Relaxed surfaces of Ba3Ta2O8 (I41/a)

Miller indices refer to the conventional cell with roughly a = 12.7 Å, c = 10.3 Å. A slab's termination, or an adsorbate's site, needn't be the most stable one. Unless it was free, the lattice is the bulk crystal's, which may come from another functional.

A (101) slab (24 Ba, 64 O and 16 Ta atoms), relaxed in r2SCAN with the first 48 atoms held:
104
Lattice="10.3718 0 0 2.4489 10.0786 0 0 0 31.1664" pbc="T T F"
Ta 7.326 0.34 12.204
O 8.604 2.069 12.331
O 6.36 4.285 12.446
Ba 6.266 9.003 12.612
Ba 2.685 8.258 12.732
O 1.673 3.296 12.765
O 1.961 5.891 13.126
O 4.823 6.731 13.175
O 5.831 0.779 13.275
Ba 9.883 6.874 13.303
O 1.539 0.384 13.395
O 7.412 6.653 13.66
O 10.829 9.617 13.662
Ta 5.977 5.462 13.977
O 4.062 4.298 14.238
Ta 2.096 4.381 14.258
Ba 9.003 3.001 14.593
O 10.596 4.871 14.924
O 5.755 9.737 15.212
Ta 1.613 0.505 15.282
Ba 5.032 1.95 15.343
O 2.143 2.4 15.335
O 6.81 3.945 15.257
O 2.817 8.96 15.308
O 10.678 7.679 15.832
Ba 7.788 8.128 15.824
O 10.004 1.119 15.858
O 6.011 6.133 15.909
Ta 11.207 9.574 15.885
O 7.066 0.341 15.955
O 2.225 5.207 16.242
Ba 3.817 7.078 16.574
Ta 10.725 5.697 16.908
O 8.758 5.781 16.928
Ta 6.844 4.617 17.19
O 1.992 0.461 17.505
O 5.409 3.426 17.506
O 11.281 9.694 17.771
Ba 2.938 3.205 17.863
O 6.99 9.299 17.891
O 7.998 3.347 17.991
O 10.86 4.188 18.04
Ba 10.136 1.82 18.434
O 11.147 6.782 18.402
Ba 6.554 1.076 18.555
O 6.461 5.794 18.72
O 4.217 8.01 18.835
Ta 5.494 9.739 18.962
O 4.793 3.005 7.282
O 1.674 3.927 7.423
Ba 10.328 1.65 7.544
O 11.16 9.913 8.017
O 2.478 1.289 8.069
Ta 3.15 3.041 8.07
O 6.9 9.361 8.314
Ba 6.366 1.082 8.352
O 3.334 9.492 8.932
O 10.422 7.421 9.088
Ta 5.286 9.626 9.226
Ta 11.807 8.669 9.362
O 9.216 2.894 9.62
Ba 7.993 7.146 9.573
O 3.232 3.67 9.833
O 6.876 4.581 9.755
Ba 11.285 5.119 10.016
O 2.481 7.215 10.128
O 5.533 8.04 10.234
O 3.129 0.635 10.681
Ba 4.657 5.755 10.663
O 6.669 1.732 10.783
Ta 7.938 3.543 10.899
O 11.437 9.633 10.918
Ba 0.556 1.578 11.352
O 9.085 4.932 11.485
O 8.875 8.883 11.525
Ba 4.346 2.584 11.974
Ba 8.475 7.494 19.193
O 3.946 1.196 19.641
O 3.735 5.146 19.681
Ba 12.264 8.501 19.815
O 1.383 0.445 20.248
Ta 4.883 6.535 20.268
O 6.152 8.347 20.383
Ba 8.164 4.323 20.503
O 9.691 9.444 20.485
O 7.288 2.039 20.932
O 10.339 2.863 21.038
Ba 1.535 4.96 21.15
O 9.589 6.408 21.334
O 5.945 5.497 21.411
O 3.605 7.184 21.547
Ba 4.828 2.933 21.594
Ta 1.013 1.409 21.805
Ta 7.535 0.452 21.94
O 2.399 2.658 22.079
O 9.487 0.587 22.235
Ba 6.455 8.996 22.815
O 5.921 0.718 22.852
O 1.661 0.165 23.15
Ta 9.671 7.038 23.097
O 10.343 8.789 23.097
Ba 2.493 8.429 23.623
O 11.147 6.151 23.744
O 8.027 7.073 23.884

A (001) slab (36 Ba, 96 O and 24 Ta atoms), relaxed in r2SCAN with the first 68 atoms held:
156
Lattice="12.8199 0 0 0 12.8199 0 0 0 31.109" pbc="T T F"
O 4.762 8.721 12.283
O 8.058 10.508 12.283
O 8.747 0.562 12.668
O 4.073 5.848 12.668
O 0.214 7.059 12.94
O 12.606 12.17 12.94
O 4.312 2.719 13.002
O 8.508 3.691 13.002
O 10.722 2.719 13.067
O 2.098 3.691 13.067
O 6.624 7.059 13.129
O 6.196 12.17 13.129
O 2.337 0.562 13.401
O 10.483 5.848 13.401
O 11.172 8.721 13.787
O 1.648 10.508 13.787
Ba 2.501 7.987 13.894
Ba 10.319 11.243 13.894
Ta 9.015 2.149 14.248
Ta 3.805 4.261 14.248
Ba 0 3.205 14.295
Ta 11.764 7.01 14.341
Ba 6.41 9.615 14.295
Ta 1.056 12.22 14.341
Ba 4.782 0.704 14.695
Ba 8.038 5.706 14.695
O 7.304 1.557 14.802
O 5.516 4.853 14.802
O 10.177 0.868 15.188
O 2.643 5.542 15.188
O 0.486 1.107 15.522
O 12.334 5.303 15.522
O 3.854 9.401 15.46
O 8.966 9.829 15.46
O 3.854 2.991 15.649
O 8.966 3.419 15.649
O 0.486 7.517 15.587
O 12.334 11.713 15.587
O 10.177 7.278 15.921
O 2.643 11.952 15.921
O 7.304 7.967 16.306
O 5.516 11.262 16.306
Ba 4.782 7.114 16.414
Ba 8.038 12.116 16.414
Ta 11.764 0.6 16.768
Ba 6.41 3.205 16.814
Ta 1.056 5.81 16.768
Ba 0 9.615 16.814
Ta 9.015 8.559 16.861
Ta 3.805 10.671 16.861
Ba 2.501 1.577 17.215
Ba 10.319 4.833 17.215
O 11.172 2.311 17.322
O 1.648 4.099 17.322
O 2.337 6.972 17.708
O 10.483 12.258 17.708
O 6.624 0.649 17.98
O 6.196 5.761 17.98
O 10.722 9.129 18.042
O 2.098 10.101 18.042
O 4.312 9.129 18.107
O 8.508 10.101 18.107
O 0.214 0.649 18.169
O 12.606 5.761 18.169
O 8.747 6.972 18.441
O 4.073 12.258 18.441
O 4.762 2.311 18.826
O 8.058 4.099 18.826
O 2.58 9.022 7.583
O 10.24 10.208 7.583
O 6.239 6.752 8.013
O 6.581 12.478 8.013
Ba 11.086 7.798 8.182
Ba 1.734 11.432 8.182
Ba 8.167 1.937 8.588
Ba 4.653 4.473 8.588
O 5.339 2.06 8.667
O 7.481 4.35 8.667
Ba 6.41 9.615 8.75
O 8.933 7.243 8.898
O 3.887 11.987 8.898
O 0.75 7.174 9.168
Ta 2.299 8.206 9.196
Ta 10.521 11.023 9.196
O 12.07 12.056 9.168
Ta 5.414 0.266 9.285
Ta 7.406 6.144 9.285
Ba 0 3.205 9.622
O 3.647 7.187 9.989
O 9.173 12.042 9.989
O 10.142 2.975 10.339
O 2.678 3.435 10.339
O 10.87 9.516 10.253
O 1.95 9.714 10.253
O 6.8 7.788 10.515
O 6.019 11.442 10.515
O 6.913 0.96 10.563
O 5.907 5.45 10.563
O 3.901 0.938 10.998
O 8.919 5.472 10.998
O 0.858 1.729 11.313
O 11.962 4.681 11.313
Ba 11.106 0.799 11.445
Ba 1.714 5.611 11.445
Ba 6.41 3.205 11.706
Ta 2.674 2.154 11.789
Ta 10.146 4.256 11.789
Ta 5.389 7.035 11.772
Ba 9.091 7.963 11.78
Ba 3.729 11.267 11.78
Ta 7.431 12.195 11.772
Ba 0 9.615 11.976
Ba 0 3.205 19.133
Ta 5.389 0.625 19.337
Ba 9.091 1.553 19.329
Ba 3.729 4.857 19.329
Ta 7.431 5.785 19.337
Ta 2.674 8.564 19.32
Ta 10.146 10.666 19.32
Ba 6.41 9.615 19.403
Ba 11.106 7.209 19.664
Ba 1.714 12.02 19.664
O 0.858 8.139 19.796
O 11.962 11.091 19.796
O 3.901 7.348 20.111
O 8.919 11.882 20.111
O 6.913 7.37 20.546
O 5.907 11.86 20.546
O 6.8 1.378 20.594
O 6.019 5.032 20.594
O 10.142 9.385 20.77
O 2.678 9.845 20.77
O 10.87 3.106 20.856
O 1.95 3.304 20.856
O 3.647 0.777 21.12
O 9.173 5.633 21.12
Ba 0 9.615 21.486
Ta 5.414 6.676 21.824
Ta 7.406 12.554 21.824
O 0.75 0.764 21.941
Ta 2.299 1.796 21.913
Ta 10.521 4.613 21.913
O 12.07 5.646 21.941
O 8.933 0.833 22.211
O 3.887 5.577 22.211
Ba 6.41 3.205 22.359
O 5.339 8.47 22.442
O 7.481 10.76 22.442
Ba 8.167 8.347 22.521
Ba 4.653 10.883 22.521
Ba 11.086 1.388 22.927
Ba 1.734 5.022 22.927
O 6.239 0.342 23.096
O 6.581 6.068 23.096
O 2.58 2.612 23.526
O 10.24 3.798 23.526

A (100) slab (24 Ba, 64 O and 16 Ta atoms), relaxed in r2SCAN with the first 40 atoms held:
104
Lattice="10.0797 0 0 0 12.8199 0 0 0 27.4952" pbc="T T F"
O 4.288 4.853 11.436
O 5.792 11.262 11.436
Ta 8.866 0.6 11.598
Ta 1.214 7.01 11.598
Ba 4.18 0.704 12.171
O 8.312 2.311 12.19
Ba 5.899 7.114 12.171
O 1.768 8.721 12.19
O 2.488 2.719 12.64
O 7.592 9.129 12.64
O 2.153 5.848 12.879
O 7.926 12.258 12.879
Ba 8.419 4.833 13.044
Ba 1.66 11.243 13.044
O 5.135 2.991 13.098
Ta 3.734 4.261 13.147
O 4.945 9.401 13.098
Ta 6.346 10.671 13.147
O 0.366 0.868 13.185
O 9.713 7.278 13.185
Ta 1.306 2.149 14.348
O 4.673 5.542 14.31
Ta 8.774 8.559 14.348
O 5.406 11.952 14.31
O 9.985 3.419 14.397
O 0.095 9.829 14.397
Ba 6.7 1.577 14.452
Ba 3.379 7.987 14.452
O 2.886 0.562 14.616
O 7.193 6.972 14.616
O 2.552 3.691 14.855
O 7.527 10.101 14.855
O 6.808 4.099 15.305
Ba 0.86 5.706 15.324
O 3.272 10.508 15.305
Ba 9.22 12.116 15.324
Ta 6.254 5.81 15.897
Ta 3.826 12.22 15.897
O 0.752 1.557 16.059
O 9.328 7.967 16.059
O 4.821 0.619 7.068
O 5.259 7.029 7.068
O 3.234 3.215 7.906
O 6.846 9.625 7.906
Ba 9.346 1.559 7.96
Ba 0.734 7.969 7.96
Ta 3.583 1.42 8.139
Ta 6.497 7.83 8.139
O 1.905 0.5 8.254
O 8.175 6.91 8.254
O 0.608 5.567 8.443
O 9.472 11.977 8.443
Ba 3.809 5.611 8.744
Ba 6.271 12.021 8.744
O 8.671 3.768 9.095
O 1.408 10.178 9.095
Ta 9.096 5.555 9.555
Ta 0.984 11.965 9.555
O 4.508 1.424 9.735
O 5.571 7.834 9.735
O 7.635 0.698 10.165
O 2.445 7.108 10.165
O 0.233 1.11 10.287
O 9.846 7.52 10.287
Ba 1.503 3.258 10.4
Ba 8.577 9.668 10.4
Ba 6.481 3.172 10.528
Ba 3.599 9.582 10.528
O 7.485 5.601 10.71
O 2.595 12.011 10.71
O 0.124 5.193 11.149
O 9.956 11.603 11.149
O 4.916 1.217 16.347
O 5.164 7.627 16.347
O 7.635 0.808 16.786
O 2.445 7.218 16.786
Ba 8.639 3.238 16.967
Ba 1.441 9.648 16.967
Ba 3.537 3.152 17.095
Ba 6.543 9.562 17.095
O 4.806 5.3 17.208
O 5.273 11.709 17.208
O 7.485 5.712 17.33
O 2.595 12.122 17.33
O 0.531 4.986 17.76
O 9.548 11.396 17.76
Ta 6.024 0.855 17.941
Ta 4.056 7.265 17.941
O 6.448 2.642 18.4
O 3.632 9.052 18.4
Ba 1.231 0.799 18.751
Ba 8.848 7.209 18.751
O 4.432 0.843 19.052
O 5.648 7.253 19.052
O 3.135 5.91 19.242
O 6.945 12.32 19.242
Ta 1.457 4.99 19.356
Ta 8.623 11.399 19.356
Ba 5.773 4.851 19.535
Ba 4.306 11.261 19.535
O 1.806 3.195 19.59
O 8.274 9.605 19.59
O 0.219 5.791 20.427
O 9.861 12.201 20.427

A (211) slab (36 Ba, 96 O and 24 Ta atoms), relaxed in r2SCAN with the first 68 atoms held:
156
Lattice="10.3718 0 0 3.025 16.025 0 0 0 30.6774" pbc="T T F"
O 4.184 1.662 12.236
Ba 10.804 14.743 12.224
Ba 1.666 7.961 12.32
Ba 6.108 12.056 12.336
O 6.774 2.13 12.386
Ba 1.713 1.982 12.508
O 4.555 7.902 12.765
O 10.404 12.368 12.81
O 8.467 10.922 12.883
O 3.943 15.387 12.928
Ba 3.761 5.282 13.186
O 9.072 5.134 13.308
Ba 2.39 11.234 13.357
Ba 6.833 15.329 13.374
O 1.29 5.602 13.458
Ba 8.067 8.547 13.47
Ba 8.912 2.342 13.962
O 5.025 10.311 14.033
O 6.211 4.961 14.132
O 7.631 13.11 14.226
O 10.26 7.749 14.305
O 11.804 15.715 14.273
Ta 9.127 11.986 14.501
O 3.34 13.171 14.634
Ba 5.33 2.35 14.716
Ta 10.226 5.739 14.682
O 2.782 3.382 14.777
O 2.636 8.705 14.805
Ta 3.414 15.054 14.795
Ta 4.603 8.673 14.885
O 10.71 10.479 15.058
O 8.867 15.695 15.056
O 0.767 1.221 15.168
O 6.474 7.941 15.27
O 4.474 6.588 15.407
O 10.181 13.309 15.51
O 10.61 4.05 15.62
O 5.106 14.859 15.621
Ta 6.345 5.856 15.793
O 8.312 5.824 15.872
O 8.166 11.147 15.9
Ta 10.559 15.501 15.882
O 7.608 1.359 16.043
Ta 11.094 8.791 15.995
Ba 5.618 12.179 15.962
Ta 1.821 2.543 16.176
O 11.059 6.78 16.372
O 12.541 14.839 16.404
O 3.317 1.419 16.452
O 4.737 9.568 16.546
O 5.923 4.219 16.644
Ba 12.408 12.188 16.716
Ba 2.881 5.983 17.208
O 9.658 8.927 17.22
Ba 8.557 3.296 17.32
Ba 7.14 15.226 17.303
O 1.876 9.395 17.369
Ba 7.187 9.247 17.491
O 10.029 15.167 17.749
O 2.481 3.608 17.794
O 0.544 2.161 17.867
O 6.392 6.627 17.912
Ba 9.235 12.547 18.17
Ba 4.839 2.474 18.341
O 4.174 12.399 18.292
Ba 9.282 6.568 18.358
O 6.764 12.867 18.441
Ba 3.169 15.811 18.453
O 3.921 4.215 7.978
O 8.609 8.279 8.105
Ba 6.574 3.44 8.163
Ba 11.569 14.139 8.261
O 10.01 2.136 8.486
O 6.79 13.477 8.508
Ba 2.509 1.778 8.609
O 9.304 14.63 8.608
Ba 7.08 10.854 8.781
Ba 10.918 8.647 9.013
O 6.042 8.177 9.126
O 3.726 13.787 9.1
O 7.764 5.521 9.221
O 1.888 6.15 9.211
O 4.459 0.505 9.433
Ta 3.349 5.061 9.528
Ta 7.843 7.372 9.549
Ta 7.802 14.501 9.642
O 7.518 1.477 9.804
O 10.914 12.223 9.763
Ba 3.038 11.265 9.866
Ta 9.436 1.33 10.021
O 5.311 3.204 10.187
O 3.258 8.613 10.236
O 8.846 10.082 10.233
O 12.341 15.403 10.332
O 1.059 0.637 10.353
O 9.531 7.304 10.535
O 2.423 3.802 10.563
O 4.518 6.089 10.612
Ba 10.369 4.945 10.681
O 8.363 12.844 10.705
Ta 3.992 14.611 10.74
Ta 5.017 8.284 10.849
O 5.379 10.157 10.839
Ta 5.6 1.471 11.02
O 5.869 14.479 10.963
Ta 9.786 11.438 11.141
O 6.912 7.482 11.344
O 9.678 2.525 11.445
O 11.331 10.203 11.386
O 8.639 15.547 11.418
O 3.474 12.986 11.635
Ba 6.939 4.79 11.729
Ba 4.009 9.74 18.948
O 7.474 1.544 19.043
O 11.642 12.004 19.232
O 9.988 4.326 19.291
O 4.035 7.047 19.333
O 5.333 15.008 19.259
Ta 1.162 3.091 19.536
O 5.079 0.05 19.715
Ta 5.348 13.058 19.657
O 5.569 4.372 19.838
Ta 5.931 6.246 19.829
Ta 9.981 15.943 19.937
O 2.584 1.686 19.972
Ba 10.951 9.584 19.996
O 1.417 7.226 20.142
O 6.43 8.441 20.065
O 8.525 10.728 20.114
O 9.889 13.893 20.324
O 12.004 15.152 20.345
O 2.102 4.447 20.445
O 7.69 5.916 20.441
O 5.637 11.325 20.491
Ta 11.883 13.2 20.656
Ba 7.909 3.264 20.811
O 10.406 2.306 20.915
O 3.43 13.052 20.873
Ta 3.146 0.029 21.036
Ta 3.105 7.157 21.129
Ta 7.599 9.468 21.149
O 6.489 14.025 21.244
O 9.059 8.38 21.466
O 3.184 9.009 21.457
O 7.221 0.742 21.577
O 4.906 6.353 21.551
Ba 10.401 5.882 21.664
Ba 3.868 3.676 21.896
Ba 8.439 12.751 22.068
O 4.669 15.925 22.07
O 4.158 1.052 22.169
O 11.31 12.393 22.191
Ba 9.75 0.391 22.416
Ba 4.374 11.09 22.514
O 2.338 6.25 22.572
O 7.027 10.315 22.699
